Relaxed crystal structures

KCu2Te2 (I4/mmm), relaxed in r2SCAN+rVV10:
{"group": "I4/mmm", "cell": {"a": 4.059, "c": 15.237}, "sites": [["K", "2a", 0, 0, 0], ["Cu", "4d", 0, 0.5, 0.25], ["Te", "4e", 0, 0, 0.3571]]}

TlRh3Te2 (P6/mmm), relaxed in r2SCAN:
{"group": "P6/mmm", "cell": {"a": 5.848, "c": 4.193}, "sites": [["Tl", "1a", 0, 0, 0], ["Rh", "3f", 0.5, 0, 0], ["Te", "2d", "1/3", "2/3", 0.5]]}

LaHgTe (P4/nmm), relaxed in r2SCAN:
{"group": "P4/nmm", "origin": 2, "cell": {"a": 4.544, "c": 8.958}, "sites": [["Hg", "2a", 0.75, 0.25, 0], ["La", "2c", 0.25, 0.25, 0.2949], ["Te", "2c", 0.25, 0.25, 0.658]]}

Rh2SbTe2 (P63/mmc), relaxed in r2SCAN+rVV10:
{"group": "P6_3/mmc", "cell": {"a": 3.94, "c": 16.429}, "sites": [["Sb", "2c", "1/3", "2/3", 0.25], ["Rh", "4e", 0, 0, 0.1648], ["Te", "4f", "1/3", "2/3", 0.5812]]}

CoTe2 (C2/m), relaxed in r2SCAN+rVV10:
{"group": "C2/m", "cell": {"a": 19.289, "b": 3.835, "c": 5.272, "beta": 89.97}, "sites": [["Co", "2c", 0, 0, 0.5], ["Co", "4i", 0.3409, 0, 0.0108], ["Te", "4i", 0.4544, 0, 0.7795], ["Te", "4i", 0.2167, 0, 0.2328], ["Te", "4i", 0.8811, 0, 0.2853]]}
